Relaxed structures: Pd4CuGaAs

One point defect at a time was put into Pd4CuGaAs: Ga vacancy; Pd-on-Ga antisite; He interstitial. The perfect cell has 28 atoms. Its lattice was held, and the atoms relaxed.

Pd4CuGaAs (P4/mmm), relaxed in PBEsol:
{"group": "P4/mmm", "cell": {"a": 3.944, "c": 6.633}, "sites": [["As", "1b", 0, 0, 0.5], ["Cu", "1a", 0, 0, 0], ["Ga", "1c", 0.5, 0.5, 0], ["Pd", "4i", 0, 0.5, 0.2653]]}

Pd4CuGaAs (P4/mmm), relaxed in r2SCAN+D3(BJ)-ATM:
{"group": "P4/mmm", "cell": {"a": 3.971, "c": 6.615}, "sites": [["As", "1b", 0, 0, 0.5], ["Cu", "1a", 0, 0, 0], ["Ga", "1c", 0.5, 0.5, 0], ["Pd", "4i", 0, 0.5, 0.2638]]}

A neutral Ga vacancy in Pd4CuGaAs (P4/mmm), 28-atom cell, relaxed in r2SCAN:
{"group": "I4/mmm", "cell": {"a": 7.957, "c": 13.305}, "sites": [["As", "8f", 0.25, 0.25, 0.25], ["Cu", "8h", 0.245, 0.245, 0.5], ["Ga", "2a", 0, 0, 0], ["Ga", "4c", 0, 0.5, 0], ["Pd", "16n", 0, 0.2491, 0.3683], ["Pd", "16n", 0, 0.2496, 0.131]]}

A neutral Ga vacancy in Pd4CuGaAs (P4/mmm), 28-atom cell, relaxed in PBEsol:
{"group": "I4/mmm", "cell": {"a": 7.888, "c": 13.266}, "sites": [["As", "8f", 0.25, 0.25, 0.25], ["Cu", "8h", 0.245, 0.245, 0], ["Ga", "2b", 0, 0, 0.5], ["Ga", "4c", 0, 0.5, 0], ["Pd", "16n", 0, 0.2488, 0.1325], ["Pd", "16n", 0, 0.2497, 0.3681]]}

A neutral Ga vacancy in Pd4CuGaAs (P4/mmm), 28-atom cell, relaxed in r2SCAN+D3(BJ)-ATM:
{"group": "I4/mmm", "cell": {"a": 7.942, "c": 13.229}, "sites": [["As", "8f", 0.25, 0.25, 0.25], ["Cu", "8h", 0.2457, 0.2457, 0], ["Ga", "2b", 0, 0, 0.5], ["Ga", "4c", 0, 0.5, 0], ["Pd", "16n", 0, 0.2486, 0.1312], ["Pd", "16n", 0, 0.2497, 0.3687]]}

A neutral Pd-on-Ga antisite in Pd4CuGaAs (P4/mmm), 28-atom cell, relaxed in r2SCAN:
{"group": "I4/mmm", "cell": {"a": 7.957, "c": 13.305}, "sites": [["As", "8f", 0.25, 0.25, 0.25], ["Cu", "8h", 0.2407, 0.2407, 0.5], ["Ga", "2a", 0, 0, 0], ["Ga", "4c", 0, 0.5, 0], ["Pd", "2b", 0, 0, 0.5], ["Pd", "16n", 0, 0.2489, 0.1287], ["Pd", "16n", 0, 0.2542, 0.3612]]}

A neutral Pd-on-Ga antisite in Pd4CuGaAs (P4/mmm), 28-atom cell, relaxed in PBEsol:
{"group": "I4/mmm", "cell": {"a": 7.888, "c": 13.266}, "sites": [["As", "8f", 0.25, 0.25, 0.25], ["Cu", "8h", 0.2414, 0.2414, 0], ["Ga", "2b", 0, 0, 0.5], ["Ga", "4c", 0, 0.5, 0], ["Pd", "2a", 0, 0, 0], ["Pd", "16n", 0, 0.2491, 0.3699], ["Pd", "16n", 0, 0.2532, 0.1389]]}

A neutral Pd-on-Ga antisite in Pd4CuGaAs (P4/mmm), 28-atom cell, relaxed in r2SCAN+D3(BJ)-ATM:
{"group": "I4/mmm", "cell": {"a": 7.942, "c": 13.229}, "sites": [["As", "8f", 0.25, 0.25, 0.25], ["Cu", "8h", 0.2408, 0.2408, 0], ["Ga", "2b", 0, 0, 0.5], ["Ga", "4c", 0, 0.5, 0], ["Pd", "2a", 0, 0, 0], ["Pd", "16n", 0, 0.2488, 0.3713], ["Pd", "16n", 0, 0.2543, 0.1388]]}

A neutral He interstitial in Pd4CuGaAs (P4/mmm), 28-atom cell, relaxed in r2SCAN:
{"group": "I4/mmm", "cell": {"a": 7.957, "c": 13.305}, "sites": [["As", "8h", 0.2494, 0.2494, 0.5], ["Cu", "8f", 0.25, 0.25, 0.25], ["Ga", "4d", 0, 0.5, 0.25], ["Ga", "4e", 0, 0, 0.2501], ["He", "2b", 0, 0, 0.5], ["Pd", "16n", 0, 0.2486, 0.1178], ["Pd", "16n", 0, 0.2543, 0.3784]]}

A neutral He interstitial in Pd4CuGaAs (P4/mmm), 28-atom cell, relaxed in PBEsol:
{"group": "I4/mmm", "cell": {"a": 7.888, "c": 13.266}, "sites": [["As", "8h", 0.2486, 0.2486, 0.5], ["Cu", "8f", 0.25, 0.25, 0.25], ["Ga", "4d", 0, 0.5, 0.25], ["Ga", "4e", 0, 0, 0.2499], ["He", "2b", 0, 0, 0.5], ["Pd", "16n", 0, 0.2487, 0.1167], ["Pd", "16n", 0, 0.2541, 0.3792]]}

A neutral He interstitial in Pd4CuGaAs (P4/mmm), 28-atom cell, relaxed in r2SCAN+D3(BJ)-ATM:
{"group": "I4/mmm", "cell": {"a": 7.942, "c": 13.229}, "sites": [["As", "8h", 0.2492, 0.2492, 0.5], ["Cu", "8f", 0.25, 0.25, 0.25], ["Ga", "4d", 0, 0.5, 0.25], ["Ga", "4e", 0, 0, 0.2501], ["He", "2b", 0, 0, 0.5], ["Pd", "16n", 0, 0.2486, 0.1176], ["Pd", "16n", 0, 0.2543, 0.3786]]}
